Relaxed surfaces of Cu2ZnSiSTe3 (P1)

Miller indices refer to the conventional cell with roughly a = 5.8 Å, b = 5.8 Å, c = 7.1 Å, alpha = 65.8°, beta = 65.8°, gamma = 90.0°. A slab's termination, or an adsorbate's site, needn't be the most stable one. Unless it was free, the lattice is the bulk crystal's, which may come from another functional.

A (101) slab (6 Cu, 3 S, 3 Si, 9 Te and 3 Zn atoms), relaxed in r2SCAN with the first 10 atoms held:
24
Lattice="5.8085 0 0 -2.8087 6.3978 0 0 0 29.0449" pbc="T T F"
Te 1.438 5.777 11.504
Cu 3.09 3.875 12.335
Te 1.494 1.918 12.86
Cu -0.079 6.185 13.55
S -1.336 4.378 14.129
Si -0.091 2.655 14.696
Te 4.302 0.664 15.385
Zn 3.087 5.069 15.926
Te 1.395 3.191 16.709
Cu 3.046 1.289 17.541
Te 1.148 4.546 7.313
Cu 3.005 5.944 8.023
Cu 2.403 2.75 8.608
S 1.593 0.649 8.967
Si 0.014 5.26 9.464
Te 4.331 3.294 10.136
Zn 0.1 1.286 10.765
Te -1.36 5.717 18.062
Cu -0.006 3.685 18.874
S 4.504 1.825 19.201
Si 5.674 0.075 19.934
Zn 2.694 2.298 20.528
Te 1.466 4.539 20.779
Te 1.236 0.693 21.887

A (101) slab (12 Cu, 6 S, 6 Si, 18 Te and 6 Zn atoms), relaxed in r2SCAN with the first 22 atoms held:
48
Lattice="6.9872 0 0 -2.3174 10.6371 0 0 0 29.8763" pbc="T T F"
Te 0.06 1.68 11.504
Te 2.395 6.998 11.504
Cu 4.641 0.932 12.335
Cu -0.011 6.25 12.335
Te 3.49 3.179 12.86
Te -1.162 8.498 12.86
Cu 1.043 2.905 13.55
Cu 3.377 8.223 13.55
S -0.106 4.782 14.129
S 2.229 10.101 14.129
Si 4.802 4.334 14.696
Si 0.15 9.653 14.696
Te 1.214 1.113 15.385
Te 3.549 6.431 15.385
Zn 5.735 0.455 15.926
Zn 1.083 5.773 15.926
Te 4.696 2.759 16.709
Te 0.044 8.077 16.709
Cu 2.291 2.011 17.541
Cu 4.626 7.329 17.541
Te 1.14 4.258 18.065
Te 3.475 9.577 18.065
Te 5.992 2.441 7.417
Te 1.384 7.692 7.376
Cu 6.525 0.163 8.063
Cu 3.814 2.08 8.713
Cu -0.757 7.403 8.651
S 2.269 3.689 8.938
S 4.588 8.909 9.013
Si 2.43 8.491 9.408
Si 0.229 3.25 9.468
Te 3.605 0.027 10.175
Te -1.048 5.366 10.153
Zn 3.442 4.722 10.659
Zn -1.185 10.056 10.696
Cu 5.714 3.832 18.836
Cu 0.992 9.09 18.87
S 2.215 0.463 19.216
S 4.504 5.762 19.212
Si 0.129 0.179 19.891
Si 2.459 5.331 19.937
Zn -1.393 7.365 20.36
Zn 3.382 1.945 20.491
Cu 2.735 9.231 20.562
Te 5.918 2.198 20.813
Te 1.138 7.312 20.917
Te 2.504 3.869 21.925
Te 4.845 9.288 21.918

A (011) slab (12 Cu, 6 S, 6 Si, 18 Te and 6 Zn atoms), relaxed in r2SCAN with the first 22 atoms held:
48
Lattice="6.9872 0 0 2.2861 10.6322 0 0 0 29.8836" pbc="T T F"
Te 6.912 1.6 11.437
Te 4.561 6.916 11.437
Cu 2.33 0.937 12.338
Cu 6.967 6.253 12.338
Te 3.407 3.23 12.78
Te 8.044 8.546 12.78
Zn 5.873 2.835 13.534
Zn 3.522 8.151 13.534
S 7.062 4.795 14.14
S 4.712 10.111 14.14
Si 2.153 4.33 14.693
Si 6.79 9.647 14.693
Te 5.816 1.047 15.451
Te 3.465 6.363 15.451
Cu 1.277 0.427 15.86
Cu 5.913 5.743 15.86
Te 2.259 2.679 16.645
Te 6.896 7.995 16.645
Cu 4.665 2.017 17.546
Cu 2.315 7.333 17.546
Te 5.742 4.31 17.988
Te 3.391 9.626 17.988
Te 5.548 7.715 7.323
Te 0.956 2.37 7.442
Cu 0.182 0.225 8.306
Zn 7.629 7.224 8.674
Zn 3.175 2.055 8.82
S 4.718 3.753 8.88
S 2.354 8.83 8.984
Si 4.485 8.475 9.434
Si 6.714 3.245 9.503
Te 8.099 5.263 10.24
Te 5.744 10.568 10.244
Cu 3.586 4.648 10.642
Cu 8.226 9.997 10.627
Zn 5.821 9.145 18.832
Zn 1.178 3.832 18.863
S 4.734 0.507 19.224
S 2.426 5.829 19.238
Si 6.802 0.166 19.901
Si 4.453 5.282 19.963
Cu 3.614 1.923 20.479
Cu 1.627 7.309 20.658
Te 5.928 7.26 20.689
Te 1.126 2.126 20.814
Cu 3.912 8.315 21.539
Te 4.376 3.855 21.918
Te 8.805 9.413 22.015

A (010) slab (6 Cu, 3 S, 3 Si, 9 Te and 3 Zn atoms), relaxed in r2SCAN with the first 10 atoms held:
24
Lattice="5.8126 0 0 2.8686 6.4577 0 0 0 29.015" pbc="T T F"
Te 4.306 5.677 11.578
Cu 2.954 3.597 12.284
S 4.326 1.847 12.944
Cu 2.994 0.065 13.423
Te 7.104 4.372 14.087
Si 5.591 2.413 14.653
Te 1.332 0.502 15.346
Zn 2.651 5.002 16.223
Te 4.263 2.997 16.731
Cu 2.911 0.918 17.437
S 4.718 4.372 7.679
Cu 3.049 5.64 8.088
Cu 3.238 3.04 8.646
Te 4.179 0.621 8.832
Si 5.628 5.066 9.506
Te 7.17 3.161 10.25
Zn 5.572 1.182 11.054
S 7.159 5.623 18.071
Cu 5.793 3.885 18.609
Te 1.186 1.664 19.161
Si 8.418 6.11 19.842
Te 4.245 4.354 20.582
Zn 3.123 2.049 20.764
Te 4.369 0.193 21.939

A (100) slab (6 Cu, 3 S, 3 Si, 9 Te and 3 Zn atoms), relaxed in r2SCAN with the first 10 atoms held:
24
Lattice="5.8085 0 0 -2.8518 6.4519 0 0 0 29.0917" pbc="T T F"
Cu 0.09 2.851 11.638
S 1.473 4.595 12.292
Zn 2.939 0.001 12.796
Te 4.303 2.118 13.527
Si 2.718 4.035 14.017
Te -1.605 5.976 14.774
Cu -0.27 1.416 15.654
Te 1.302 3.415 16.031
Cu 0.047 5.523 16.8
S 4.281 0.815 17.454
S 1.594 2.01 7.296
Te 1.504 6.011 8.144
Zn 0.443 3.691 8.258
Si 2.765 1.356 8.887
Te 4.194 3.328 9.742
Cu 2.607 5.261 10.346
Te 1.334 0.708 10.906
Zn 2.92 2.675 17.909
Te -1.57 4.859 18.66
Si 5.484 0.318 19.216
Te 1.156 2.276 19.891
Cu 0.162 4.592 20.399
Cu 2.559 0.583 20.929
Te 1.827 6.053 21.552
